Relaxed point defects in BaRh2Se4 (P21/m)

Each is one defect in a periodic cell, named by the atoms that it adds and removes. Nearby atoms may have rearranged, and its site needn't be the most stable one. Unless it was free, the lattice is the bulk crystal's, which may come from another functional.

One Se vacancy (Ba8Rh16Se31, charge +2), loosely relaxed in r2SCAN:
55
Lattice="-4.3777 7.552 -7.1897 -4.3777 -7.552 -7.1897 -13.1325 0 0.0082" pbc="T T T"
Se -18.674 -1.856 -12.035
Se -12.107 -1.877 -12.042
Se -15.371 -0.001 -12.042
Se -8.734 0.02 -12.021
Se -11.947 1.895 -12.039
Rh -13.127 -3.766 -10.779
Rh -6.571 -3.765 -10.777
Rh -16.464 -1.887 -10.804
Rh -9.886 -1.889 -10.806
Rh -13.143 0.028 -10.792
Rh -16.378 1.894 -10.782
Rh -9.803 1.896 -10.763
Rh -13.149 3.753 -10.789
Rh -6.594 -0.034 -10.737
Rh -6.594 3.808 -10.741
Se -14.31 -1.871 -9.561
Se -7.736 -1.874 -9.597
Se -17.52 0.034 -9.584
Se -10.951 0.018 -9.571
Se -14.212 1.891 -9.607
Se -17.527 3.736 -9.575
Se -17.507 -3.776 -9.515
Se -10.935 -3.769 -9.544
Se -7.583 1.892 -9.533
Se -10.959 3.75 -9.55
Ba -12.204 -1.838 -7.26
Ba -12.198 5.646 -7.262
Ba -5.61 -1.861 -7.237
Ba -5.607 5.662 -7.242
Ba -16.174 -5.683 -7.131
Ba -9.689 -5.673 -7.118
Ba -16.265 1.876 -7.095
Ba -9.678 1.868 -7.1
Se -10.992 -3.765 -4.861
Se -14.299 -1.925 -4.851
Se -4.349 -3.788 -4.841
Se -7.735 -1.901 -4.848
Se -10.949 0.002 -4.801
Se -4.384 -0.008 -4.811
Se -14.143 1.88 -4.791
Se -7.572 1.886 -4.815
Se -10.944 3.779 -4.814
Se -4.375 3.783 -4.829
Rh -12.091 -1.897 -3.611
Rh -5.513 -1.896 -3.606
Rh -8.75 -0.006 -3.583
Rh -2.2 -0.018 -3.577
Rh -5.426 1.894 -3.557
Rh -11.991 1.895 -3.538
Se -9.943 -1.902 -2.359
Se -3.362 -1.908 -2.403
Se -6.559 -0.003 -2.359
Se -13.126 -0.001 -2.335
Se -9.75 1.896 -2.311
Se -3.208 1.893 -2.326

One Se vacancy (Ba8Rh16Se31, charge -2, atomic moments summing to 1.7 μB), loosely relaxed in r2SCAN:
55
Lattice="-4.3777 7.552 -7.1897 -4.3777 -7.552 -7.1897 -13.1325 0 0.0082" pbc="T T T"
Se -12.122 -1.899 -12.093
Se -18.701 -1.827 -12.074
Se -15.375 0.027 -12.064
Se -8.752 0.017 -12.007
Se -11.955 1.894 -12.024
Rh -16.486 -1.893 -10.831
Rh -9.91 -1.907 -10.822
Rh -13.161 0.007 -10.818
Rh -16.443 1.889 -10.78
Rh -6.589 0.001 -10.707
Rh -9.816 1.894 -10.734
Rh -6.597 3.774 -10.707
Se -17.513 -3.814 -9.583
Se -10.976 -3.792 -9.554
Se -14.332 -1.873 -9.566
Se -17.543 0.024 -9.586
Se -10.957 -0.014 -9.564
Se -17.552 3.735 -9.578
Se -7.841 -2.06 -9.458
Se -14.075 1.889 -9.47
Se -7.582 1.889 -9.483
Se -10.964 3.783 -9.546
Ba -5.611 -1.976 -7.31
Ba -12.194 -1.84 -7.266
Ba -12.198 5.649 -7.271
Ba -5.596 5.767 -7.313
Ba -16.283 1.859 -7.193
Ba -9.626 -5.672 -7.147
Ba -9.725 1.87 -7.143
Ba -15.201 -5.668 -6.182
Se -10.991 -3.797 -4.88
Se -14.326 -1.958 -4.895
Se -7.751 -1.877 -4.885
Se -10.958 -0.014 -4.855
Se -4.42 -0.002 -4.892
Se -14.137 1.891 -4.922
Se -10.953 3.792 -4.875
Se -4.409 3.785 -4.897
Se -4.375 -3.782 -4.822
Se -7.634 1.884 -4.823
Rh -8.781 -3.778 -3.619
Rh -12.115 -1.898 -3.638
Rh -5.533 -1.876 -3.622
Rh -15.337 0.005 -3.648
Rh -8.788 0.006 -3.579
Rh -12.018 1.893 -3.618
Rh -5.454 1.896 -3.605
Rh -15.333 3.774 -3.643
Rh -8.786 3.769 -3.588
Se -9.969 -1.902 -2.363
Se -13.14 0.035 -2.405
Se -6.595 0.022 -2.364
Se -3.206 1.89 -2.419
Se -3.458 -1.703 -2.267
Se -9.859 1.897 -2.271

One Se vacancy (Ba8Rh16Se31, charge +1, atomic moments summing to 0.7 μB), loosely relaxed in r2SCAN:
55
Lattice="-4.3777 7.552 -7.1897 -4.3777 -7.552 -7.1897 -13.1325 0 0.0082" pbc="T T T"
Se -12.108 -1.88 -12.052
Se -18.673 -1.866 -12.048
Se -15.374 -0.004 -12.044
Se -8.743 0.016 -12.034
Se -11.962 1.892 -12.038
Rh -13.125 -3.765 -10.78
Rh -6.567 -3.759 -10.765
Rh -16.469 -1.889 -10.797
Rh -9.887 -1.883 -10.809
Rh -13.155 0.018 -10.798
Rh -6.578 -0.004 -10.756
Rh -16.409 1.892 -10.776
Rh -9.811 1.894 -10.771
Rh -6.581 3.781 -10.752
Se -14.314 -1.873 -9.553
Se -7.739 -1.864 -9.577
Se -17.531 0.039 -9.587
Se -10.956 0.018 -9.571
Se -14.205 1.891 -9.583
Se -17.534 3.731 -9.576
Se -10.96 3.752 -9.556
Se -17.501 -3.784 -9.502
Se -10.934 -3.768 -9.543
Se -7.585 1.889 -9.542
Ba -12.197 -1.836 -7.257
Ba -12.192 5.644 -7.258
Ba -5.613 5.664 -7.252
Ba -5.614 -1.862 -7.25
Ba -16.13 -5.686 -7.067
Ba -9.7 -5.673 -7.116
Ba -16.26 1.873 -7.108
Ba -9.68 1.871 -7.111
Se -10.995 -3.764 -4.863
Se -4.356 -3.786 -4.852
Se -14.297 -1.918 -4.858
Se -7.733 -1.897 -4.86
Se -10.948 0.002 -4.802
Se -4.375 -0.007 -4.812
Se -14.146 1.886 -4.79
Se -7.573 1.887 -4.818
Se -10.945 3.778 -4.815
Se -4.368 3.786 -4.826
Rh -8.779 -3.791 -3.608
Rh -12.094 -1.895 -3.603
Rh -5.509 -1.903 -3.616
Rh -8.748 -0.008 -3.585
Rh -2.192 -0.019 -3.573
Rh -5.424 1.895 -3.561
Rh -11.992 1.895 -3.538
Se -9.94 -1.901 -2.357
Se -3.363 -1.911 -2.386
Se -6.554 -0.007 -2.358
Se -13.12 0.007 -2.322
Se -9.749 1.895 -2.311
Se -3.208 1.89 -2.322

One Se vacancy (Ba8Rh16Se31, charge -1, atomic moments summing to 0.8 μB), loosely relaxed in r2SCAN:
55
Lattice="-4.3777 7.552 -7.1897 -4.3777 -7.552 -7.1897 -13.1325 0 0.0082" pbc="T T T"
Se -18.693 -1.879 -12.064
Se -12.118 -1.888 -12.079
Se -15.38 0.005 -12.067
Se -8.773 -0.016 -12.016
Se -11.964 1.896 -12.032
Rh -13.145 -3.771 -10.783
Rh -16.48 -1.896 -10.814
Rh -9.914 -1.902 -10.805
Rh -13.167 0.013 -10.814
Rh -6.574 -0.005 -10.774
Rh -16.43 1.901 -10.775
Rh -9.81 1.893 -10.765
Rh -6.565 3.797 -10.756
Se -14.326 -1.871 -9.559
Se -17.547 0.041 -9.609
Se -10.966 0.012 -9.566
Se -7.555 1.892 -9.555
Se -17.54 3.736 -9.594
Se -10.956 3.766 -9.555
Se -17.493 -3.807 -9.525
Se -10.969 -3.789 -9.542
Se -7.826 -1.998 -9.467
Se -14.179 1.891 -9.55
Ba -5.617 -1.919 -7.297
Ba -12.193 -1.836 -7.262
Ba -12.188 5.641 -7.257
Ba -5.62 5.714 -7.297
Ba -9.671 -5.668 -7.126
Ba -16.283 1.869 -7.147
Ba -9.662 1.869 -7.147
Ba -15.68 -5.719 -6.609
Se -10.989 -3.762 -4.874
Se -4.373 -3.77 -4.851
Se -14.298 -1.899 -4.87
Se -7.737 -1.883 -4.875
Se -10.951 3.779 -4.855
Se -10.946 0.005 -4.833
Se -4.385 -0.007 -4.843
Se -14.141 1.894 -4.848
Se -7.596 1.885 -4.817
Se -4.391 3.785 -4.845
Rh -8.781 -3.778 -3.615
Rh -12.094 -1.882 -3.613
Rh -5.52 -1.89 -3.626
Rh -15.32 0.003 -3.591
Rh -8.759 -0.003 -3.581
Rh -12.001 1.896 -3.572
Rh -5.435 1.89 -3.571
Rh -2.195 3.773 -3.593
Se -9.945 -1.894 -2.352
Se -3.417 -1.806 -2.315
Se -13.109 0.037 -2.333
Se -6.569 0.002 -2.349
Se -9.801 1.9 -2.297
Se -3.211 1.885 -2.341

One Se vacancy (Ba8Rh16Se31, charge -3, atomic moments summing to 0.8 μB), loosely relaxed in r2SCAN:
55
Lattice="-4.3777 7.552 -7.1897 -4.3777 -7.552 -7.1897 -13.1325 0 0.0082" pbc="T T T"
Se -18.736 -1.874 -12.064
Se -12.113 -1.9 -12.099
Se -15.366 0.03 -12.095
Se -8.755 -0.029 -11.973
Se -11.948 1.895 -12.024
Rh -16.497 -1.897 -10.861
Rh -9.933 -1.932 -10.781
Rh -13.155 0.009 -10.821
Rh -6.598 -0.032 -10.776
Rh -16.387 1.916 -10.792
Rh -9.808 1.89 -10.743
Se -17.516 -3.819 -9.602
Se -14.343 -1.872 -9.586
Se -17.55 0.043 -9.641
Se -10.955 -0.014 -9.56
Se -17.543 3.755 -9.615
Se -11.043 -3.83 -9.547
Se -7.547 1.891 -9.533
Se -10.951 3.796 -9.547
Se -14.033 1.892 -9.437
Se -7.999 -2.299 -9.226
Ba -5.592 -1.964 -7.352
Ba -12.201 -1.837 -7.295
Ba -12.234 5.655 -7.273
Ba -5.576 5.777 -7.319
Ba -9.602 -5.649 -7.166
Ba -16.314 1.863 -7.221
Ba -9.686 1.878 -7.191
Ba -14.782 -5.68 -5.804
Se -10.968 -3.776 -4.9
Se -14.326 -1.927 -4.925
Se -7.736 -1.871 -4.89
Se -10.962 0.003 -4.9
Se -4.437 0.003 -4.905
Se -14.169 1.914 -4.944
Se -10.971 3.789 -4.922
Se -4.431 3.776 -4.878
Se -4.368 -3.769 -4.823
Se -7.648 1.885 -4.832
Rh -12.115 -1.878 -3.672
Rh -15.347 0.014 -3.665
Rh -12.029 1.899 -3.65
Rh -8.768 -3.77 -3.618
Rh -5.529 -1.873 -3.62
Rh -8.806 0.022 -3.591
Rh -5.477 1.885 -3.602
Rh -8.816 3.756 -3.607
Rh -2.226 3.754 -3.616
Rh -2.231 -3.686 -3.514
Se -9.974 -1.89 -2.384
Se -13.151 0.044 -2.438
Se -3.217 1.86 -2.424
Se -6.628 0.026 -2.348
Se -9.9 1.898 -2.278
Se -3.496 -1.619 -2.201

One Ba vacancy (Ba7Rh16Se32, charge -2), loosely relaxed in r2SCAN:
55
Lattice="-4.3777 7.552 -7.1897 -4.3777 -7.552 -7.1897 -13.1325 0 0.0082" pbc="T T T"
Se -12.062 -1.855 -12.068
Se -18.689 -1.853 -12.042
Se -15.337 0.035 -12.017
Se -18.618 1.889 -11.979
Se -11.931 1.882 -11.972
Se -8.716 0.064 -11.935
Rh -16.467 -1.903 -10.829
Rh -9.862 -1.863 -10.784
Rh -13.137 0.001 -10.769
Rh -13.133 3.77 -10.773
Rh -6.563 0.005 -10.707
Rh -16.429 1.893 -10.732
Rh -9.802 1.889 -10.658
Rh -6.565 3.77 -10.704
Se -17.468 -3.846 -9.622
Se -10.95 -3.818 -9.561
Se -14.311 -1.908 -9.58
Se -7.713 -1.936 -9.49
Se -17.493 -0.03 -9.503
Se -10.96 -0.031 -9.49
Se -14.171 1.889 -9.473
Se -17.498 3.802 -9.49
Se -10.964 3.799 -9.483
Se -7.576 1.889 -9.412
Ba -5.485 -2.108 -7.251
Ba -12.253 -1.978 -7.265
Ba -12.255 5.785 -7.268
Ba -5.489 5.916 -7.245
Ba -9.62 -5.684 -7.132
Ba -16.343 1.873 -7.114
Ba -9.743 1.872 -7.104
Se -7.683 -1.928 -4.877
Se -10.94 -0.056 -4.908
Se -4.387 -0.048 -4.864
Se -14.157 1.889 -4.925
Se -7.579 1.886 -4.871
Se -10.931 3.836 -4.92
Se -4.383 3.829 -4.87
Se -10.953 -3.809 -4.838
Se -4.338 -3.84 -4.752
Se -14.314 -1.93 -4.85
Rh -11.974 1.893 -3.696
Rh -12.09 -1.888 -3.64
Rh -5.488 -1.923 -3.595
Rh -15.294 0 -3.624
Rh -8.76 0.015 -3.638
Rh -5.418 1.893 -3.619
Rh -15.294 3.777 -3.624
Rh -8.761 3.756 -3.636
Se -9.934 -1.873 -2.393
Se -6.568 0.035 -2.383
Se -13.089 0.064 -2.442
Se -9.844 1.885 -2.382
Se -3.194 1.892 -2.38
Se -3.338 -1.837 -2.299

One Rh vacancy (Ba8Rh15Se32, charge -3), loosely relaxed in r2SCAN:
55
Lattice="-4.3777 7.552 -7.1897 -4.3777 -7.552 -7.1897 -13.1325 0 0.0082" pbc="T T T"
Se -18.69 -1.911 -12.066
Se -8.694 -0.105 -12.097
Se -12.121 -1.9 -12.041
Se -15.324 -0.022 -12.022
Se -18.507 1.886 -12.023
Se -11.982 1.884 -12.022
Rh -16.455 -1.928 -10.835
Rh -9.899 -1.905 -10.813
Rh -19.656 -0.009 -10.761
Rh -13.136 -0.005 -10.771
Rh -16.357 1.89 -10.759
Rh -13.128 3.774 -10.767
Se -7.745 -1.88 -9.554
Se -17.462 -0.041 -9.57
Se -17.477 3.799 -9.552
Se -17.532 -3.792 -9.545
Se -10.953 -3.8 -9.533
Se -14.34 -1.917 -9.527
Se -11.003 -0.115 -9.463
Se -14.151 1.888 -9.503
Se -10.993 3.862 -9.455
Se -7.175 1.897 -9.249
Ba -9.669 1.842 -7.4
Ba -12.233 -1.961 -7.258
Ba -12.225 5.725 -7.263
Ba -5.624 -1.86 -7.24
Ba -5.615 5.671 -7.227
Ba -9.71 -5.685 -7.077
Ba -16.321 1.864 -7.15
Ba -16.357 -5.682 -7.018
Se -4.292 -3.643 -4.947
Se -14.309 -1.868 -4.87
Se -10.943 0.034 -4.883
Se -14.174 1.889 -4.852
Se -10.931 3.742 -4.882
Se -4.394 3.765 -4.858
Se -10.937 -3.757 -4.834
Se -7.736 -1.889 -4.849
Se -4.401 0.011 -4.846
Se -7.631 1.887 -4.849
Rh -15.278 -3.76 -3.579
Rh -12.077 -1.867 -3.641
Rh -5.516 -1.888 -3.622
Rh -8.776 0.008 -3.591
Rh -2.211 0.002 -3.604
Rh -12.012 1.893 -3.584
Rh -5.459 1.892 -3.583
Rh -8.778 3.761 -3.583
Rh -2.21 3.772 -3.602
Se -3.36 -1.896 -2.362
Se -13.15 0.009 -2.365
Se -6.575 0.012 -2.354
Se -9.954 -1.862 -2.341
Se -9.826 1.886 -2.302
Se -3.245 1.889 -2.318

One Rh vacancy (Ba8Rh15Se32, charge -2, atomic moments summing to 0.8 μB), relaxed in r2SCAN:
55
Lattice="-4.3777 7.552 -7.1897 -4.3777 -7.552 -7.1897 -13.1325 0 0.0082" pbc="T T T"
Se -18.706 -1.882 -12.058
Se -12.121 -1.906 -12.053
Se -8.741 -0.077 -12.062
Se -15.326 -0.015 -12.021
Se -11.992 1.843 -12.03
Se -18.515 1.905 -12.028
Rh -6.589 -3.763 -10.791
Rh -16.474 -1.912 -10.838
Rh -9.908 -1.889 -10.814
Rh -13.137 -0.015 -10.787
Rh -6.591 0.037 -10.774
Rh -16.36 1.89 -10.761
Rh -13.077 3.737 -10.761
Se -17.532 -3.785 -9.551
Se -17.493 -0.025 -9.581
Se -10.956 -3.801 -9.545
Se -14.346 -1.916 -9.543
Se -7.759 -1.862 -9.544
Se -14.149 1.87 -9.504
Se -17.466 3.795 -9.547
Se -11.017 -0.117 -9.445
Se -10.968 3.868 -9.444
Se -7.211 1.918 -9.283
Ba -12.24 -1.979 -7.252
Ba -9.683 1.832 -7.342
Ba -12.225 5.73 -7.253
Ba -5.61 -1.868 -7.238
Ba -5.617 5.661 -7.242
Ba -9.719 -5.689 -7.111
Ba -16.311 1.864 -7.138
Ba -16.342 -5.662 -7.048
Se -4.289 -3.65 -4.936
Se -14.302 -1.865 -4.859
Se -10.941 0.019 -4.872
Se -10.941 3.752 -4.875
Se -4.396 3.774 -4.851
Se -10.911 -3.771 -4.828
Se -7.716 -1.911 -4.849
Se -4.387 0.007 -4.84
Se -14.174 1.9 -4.842
Se -7.624 1.877 -4.847
Rh -15.274 -3.754 -3.57
Rh -12.065 -1.88 -3.64
Rh -5.508 -1.892 -3.612
Rh -8.765 -0.012 -3.595
Rh -2.198 0.008 -3.596
Rh -12.011 1.892 -3.585
Rh -5.455 1.891 -3.585
Rh -8.778 3.76 -3.593
Se -9.931 -1.899 -2.366
Se -3.356 -1.887 -2.358
Se -13.132 0.004 -2.364
Se -6.57 0.009 -2.36
Se -9.816 1.876 -2.319
Se -3.237 1.9 -2.324

One interstitial Se atom (Ba8Rh16Se33, charge -2), loosely relaxed in r2SCAN:
57
Lattice="-4.3777 7.552 -7.1897 -4.3777 -7.552 -7.1897 -13.1325 0 0.0082" pbc="T T T"
Se -12.16 -1.792 -12.051
Se -18.753 -1.824 -11.972
Se -8.774 0.09 -11.925
Se -15.337 0.057 -11.824
Se -12.033 1.892 -11.835
Se -18.664 1.891 -11.664
Rh -9.941 -1.877 -10.818
Rh -16.515 -1.892 -10.746
Rh -13.178 -0.006 -10.625
Rh -6.65 -0.017 -10.569
Rh -9.87 1.894 -10.595
Rh -13.185 3.778 -10.613
Rh -6.644 3.784 -10.552
Rh -16.441 1.89 -10.548
Se -10.996 -3.793 -9.671
Se -17.557 -3.864 -9.577
Se -14.356 -1.975 -9.516
Se -7.849 -1.994 -9.451
Se -17.562 -0.073 -9.378
Se -10.975 -0.084 -9.406
Se -17.559 3.83 -9.354
Se -10.982 3.846 -9.388
Se -14.195 1.883 -9.307
Se -7.68 1.879 -9.295
Se -12.771 -5.631 -7.225
Ba -12.31 -2.253 -7.177
Ba -5.676 -2.061 -7.221
Ba -5.673 5.859 -7.225
Ba -12.29 6.05 -7.181
Ba -15.965 -5.706 -7.113
Ba -9.686 -5.677 -7.117
Ba -16.458 1.859 -7.062
Ba -9.925 1.863 -7.055
Se -7.627 1.884 -4.97
Se -11.054 -0.105 -4.908
Se -4.442 -0.081 -4.866
Se -14.313 1.877 -4.923
Se -11.044 3.883 -4.933
Se -4.433 3.85 -4.887
Se -14.376 -1.96 -4.752
Se -7.792 -1.993 -4.847
Se -4.383 -3.853 -4.728
Se -10.961 -3.826 -4.631
Rh -12.078 1.896 -3.766
Rh -8.819 -0.01 -3.699
Rh -5.486 1.892 -3.673
Rh -8.818 3.789 -3.71
Rh -5.576 -1.91 -3.611
Rh -2.264 -0.006 -3.595
Rh -2.261 3.771 -3.609
Rh -12.142 -1.895 -3.537
Se -9.92 1.9 -2.6
Se -6.615 0.015 -2.478
Se -13.18 0.088 -2.381
Se -3.296 1.895 -2.395
Se -9.982 -1.799 -2.31
Se -3.485 -1.785 -2.241

One interstitial Se atom (Ba8Rh16Se33, charge -1, atomic moments summing to 0.8 μB), loosely relaxed in r2SCAN:
57
Lattice="-4.3777 7.552 -7.1897 -4.3777 -7.552 -7.1897 -13.1325 0 0.0082" pbc="T T T"
Se -12.157 -1.794 -12.059
Se -18.747 -1.844 -11.953
Se -15.357 0.047 -11.854
Se -8.777 0.068 -11.922
Se -12.034 1.89 -11.877
Se -18.647 1.885 -11.688
Rh -6.635 -3.783 -10.767
Rh -9.939 -1.876 -10.812
Rh -16.513 -1.891 -10.739
Rh -13.182 -0.002 -10.659
Rh -13.183 3.775 -10.653
Rh -6.642 -0.019 -10.588
Rh -16.436 1.891 -10.566
Rh -9.871 1.893 -10.623
Rh -6.64 3.786 -10.581
Se -10.994 -3.79 -9.659
Se -17.556 -3.839 -9.537
Se -14.343 -1.968 -9.528
Se -7.848 -1.973 -9.454
Se -17.552 -0.056 -9.388
Se -10.99 -0.066 -9.439
Se -17.554 3.817 -9.371
Se -10.996 3.831 -9.421
Se -14.186 1.887 -9.342
Se -7.679 1.883 -9.323
Se -12.983 -5.653 -7.25
Ba -12.299 -2.16 -7.186
Ba -5.68 -2.011 -7.215
Ba -5.672 5.814 -7.22
Ba -12.298 5.962 -7.185
Ba -16.1 -5.688 -7.106
Ba -9.74 -5.671 -7.113
Ba -16.397 1.863 -7.056
Ba -9.901 1.868 -7.065
Se -7.602 1.882 -4.973
Se -7.788 -1.986 -4.86
Se -11.054 -0.077 -4.879
Se -14.267 1.882 -4.858
Se -4.413 3.838 -4.865
Se -11.047 3.854 -4.894
Se -4.426 -0.066 -4.847
Se -10.978 -3.819 -4.665
Se -4.388 -3.838 -4.732
Se -14.369 -1.943 -4.75
Rh -8.8 -0.014 -3.699
Rh -12.076 1.893 -3.669
Rh -5.477 1.894 -3.652
Rh -8.796 3.79 -3.71
Rh -5.57 -1.913 -3.61
Rh -2.259 -0.002 -3.573
Rh -12.137 -1.897 -3.539
Se -9.819 1.897 -2.575
Se -6.618 0.013 -2.467
Se -13.177 0.059 -2.351
Se -3.301 1.889 -2.352
Se -9.971 -1.811 -2.326
Se -3.474 -1.809 -2.258

One interstitial Ba atom (Ba9Rh16Se32, charge +2), loosely relaxed in r2SCAN:
57
Lattice="-4.3777 7.552 -7.1897 -4.3777 -7.552 -7.1897 -13.1325 0 0.0082" pbc="T T T"
Se -8.809 0.019 -12.082
Se -18.581 1.917 -12.074
Se -18.602 -1.908 -12.027
Se -12.189 -1.901 -11.998
Se -15.349 0.011 -11.981
Se -11.98 1.916 -12.038
Rh -9.931 -1.857 -10.83
Rh -6.6 0.011 -10.835
Rh -13.136 0.067 -10.783
Rh -16.412 1.922 -10.757
Rh -9.821 1.915 -10.811
Rh -13.135 3.763 -10.781
Rh -16.456 -1.874 -10.71
Rh -13.147 -3.735 -10.642
Se -7.794 -1.844 -9.626
Se -10.926 0.076 -9.586
Se -7.611 1.917 -9.59
Se -10.925 3.744 -9.578
Se -17.63 -3.74 -9.469
Se -10.924 -3.729 -9.473
Se -14.256 -1.744 -9.459
Se -17.558 0.045 -9.541
Se -14.191 1.916 -9.525
Se -17.566 3.781 -9.526
Ba -15.381 -3.636 -7.229
Ba -5.854 -1.751 -7.243
Ba -11.939 -1.687 -7.198
Ba -11.918 5.533 -7.197
Ba -5.84 5.648 -7.234
Ba -9.735 -5.64 -7.086
Ba -16.252 1.903 -7.091
Ba -9.638 1.897 -7.111
Se -4.435 -3.749 -4.9
Se -10.969 -3.72 -4.787
Se -14.225 -1.809 -4.825
Se -7.807 -1.822 -4.798
Se -4.439 0.037 -4.832
Se -14.132 1.913 -4.772
Se -4.437 3.799 -4.845
Se -10.943 0.07 -4.665
Se -7.654 1.911 -4.688
Se -10.94 3.757 -4.676
Rh -15.353 -3.733 -3.642
Rh -5.547 -1.875 -3.635
Rh -2.246 0.049 -3.6
Rh -2.237 3.789 -3.609
Rh -12.079 -1.853 -3.506
Rh -5.457 1.919 -3.531
Rh -8.77 0.012 -3.44
Rh -12.041 1.919 -3.412
Se -3.413 -1.881 -2.427
Se -9.879 -1.984 -2.256
Se -13.255 0.027 -2.28
Se -6.537 0.006 -2.291
Se -3.254 1.923 -2.332
Se -9.783 1.923 -2.172
Ba -11.029 -0.046 -0.049

One interstitial Rh atom (Ba8Rh17Se32, charge +3), loosely relaxed in r2SCAN:
57
Lattice="-4.3777 7.552 -7.1897 -4.3777 -7.552 -7.1897 -13.1325 0 0.0082" pbc="T T T"
Se -18.181 1.302 -12.407
Se -18.679 -1.976 -12.02
Se -12.077 -1.881 -12.02
Se -15.179 -0.112 -11.982
Se -8.722 0.041 -12.028
Se -11.933 1.896 -11.977
Rh -16.438 -1.935 -10.799
Rh -9.858 -1.873 -10.821
Rh -19.624 -0.003 -10.84
Rh -16.257 1.758 -10.821
Rh -9.762 1.944 -10.751
Rh -13.076 -0.021 -10.735
Rh -13.138 3.746 -10.741
Se -10.927 -3.767 -9.565
Se -7.71 -1.852 -9.57
Se -17.456 -0.026 -9.564
Se -10.841 0.047 -9.561
Se -7.495 1.964 -9.646
Se -17.542 3.78 -9.613
Se -17.535 -3.792 -9.525
Se -14.294 -1.93 -9.54
Se -14.151 1.872 -9.465
Se -10.997 3.764 -9.517
Ba -12.096 -1.779 -7.374
Ba -12.263 5.717 -7.255
Ba -5.656 -1.86 -7.224
Ba -9.609 1.936 -7.159
Ba -5.606 5.718 -7.199
Ba -9.658 -5.716 -7.132
Ba -16.261 -5.568 -7.087
Ba -16.286 1.847 -7.075
Se -10.898 -3.74 -4.954
Se -14.317 -1.756 -5.012
Rh -13.427 -3.948 -4.857
Se -7.782 -1.905 -4.845
Se -10.953 0.044 -4.849
Se -4.419 -0.023 -4.751
Se -14.203 1.788 -4.757
Se -7.577 1.879 -4.807
Se -10.955 3.751 -4.839
Se -4.378 3.777 -4.831
Se -4.382 -3.644 -4.736
Rh -12.085 -1.869 -3.698
Rh -8.798 0.013 -3.61
Rh -12.022 1.883 -3.56
Rh -5.443 1.902 -3.554
Rh -2.207 3.741 -3.567
Rh -8.751 3.771 -3.619
Rh -5.629 -1.846 -3.533
Rh -2.274 -0.079 -3.441
Rh -2.371 -3.441 -3.302
Se -9.987 -1.882 -2.381
Se -13.113 -0.021 -2.33
Se -6.656 0.062 -2.328
Se -9.809 1.908 -2.343
Se -3.221 1.882 -2.315
Se -3.616 -1.743 -2.115

One interstitial Rh atom (Ba8Rh17Se32, charge +1), loosely relaxed in r2SCAN:
57
Lattice="-4.3777 7.552 -7.1897 -4.3777 -7.552 -7.1897 -13.1325 0 0.0082" pbc="T T T"
Se -18.189 1.296 -12.453
Se -18.686 -1.989 -12.025
Se -12.086 -1.878 -12.009
Se -15.198 -0.099 -11.979
Se -8.746 0.031 -12.041
Se -11.945 1.892 -11.979
Rh -19.652 0.004 -10.865
Rh -13.129 -3.782 -10.77
Rh -16.448 -1.935 -10.796
Rh -9.869 -1.87 -10.8
Rh -16.316 1.795 -10.826
Rh -9.764 1.944 -10.767
Rh -13.122 3.768 -10.754
Rh -6.585 -3.806 -10.731
Rh -13.089 -0.009 -10.716
Se -17.486 -0.017 -9.572
Se -7.489 1.963 -9.634
Se -17.516 3.761 -9.575
Se -17.527 -3.795 -9.512
Se -10.924 -3.769 -9.531
Se -14.309 -1.92 -9.523
Se -7.72 -1.831 -9.547
Se -10.851 0.056 -9.544
Se -14.162 1.902 -9.47
Se -10.963 3.774 -9.512
Ba -12.12 -1.799 -7.353
Ba -5.64 -1.846 -7.23
Ba -9.591 1.925 -7.158
Ba -12.252 5.707 -7.247
Ba -5.622 5.67 -7.234
Ba -9.686 -5.727 -7.105
Ba -16.259 -5.555 -7.064
Ba -16.281 1.865 -7.098
Rh -13.425 -3.956 -5.024
Se -14.326 -1.75 -5.033
Se -10.895 -3.753 -4.906
Se -7.762 -1.892 -4.861
Se -10.956 0.035 -4.856
Se -4.378 -3.647 -4.792
Se -4.408 -0.005 -4.751
Se -7.568 1.893 -4.811
Se -10.951 3.753 -4.824
Se -4.377 3.781 -4.812
Se -14.216 1.804 -4.744
Rh -12.098 -1.898 -3.693
Rh -8.793 0.015 -3.605
Rh -12.021 1.873 -3.552
Rh -5.588 -1.849 -3.546
Rh -5.44 1.906 -3.532
Rh -2.286 -3.474 -3.394
Rh -2.277 -0.061 -3.426
Se -9.976 -1.877 -2.382
Se -13.116 -0.028 -2.318
Se -6.642 0.049 -2.325
Se -9.811 1.895 -2.332
Se -3.227 1.882 -2.278
Se -3.579 -1.781 -2.116
